Relaxed crystal structures

IrVO4 (Cc), relaxed in r2SCAN:
{"group": "Cc", "cell": {"a": 5.764, "b": 9.33, "c": 5.503, "beta": 122.64}, "sites": [["Ir", "4a", 0, 0.878, 0], ["V", "4a", 0.4888, 0.8797, 0.0327], ["O", "4a", 0.1619, 0.0269, 0.2932], ["O", "4a", 0.8662, 0.7265, 0.7113], ["O", "4a", 0.6294, 0.0281, 0.3045], ["O", "4a", 0.3181, 0.7118, 0.6859]]}

IrVO4 (Pc), relaxed in r2SCAN:
{"group": "Pc", "cell": {"a": 5.766, "b": 4.624, "c": 5.447, "beta": 122.82}, "sites": [["Ir", "2a", 0.243, 0.7468, 0.005], ["V", "2a", 0.7562, 0.7611, 0.9568], ["O", "2a", 0.081, 0.9458, 0.2106], ["O", "2a", 0.8769, 0.5371, 0.7841], ["O", "2a", 0.411, 0.4267, 0.3017], ["O", "2a", 0.6067, 0.0536, 0.684]]}
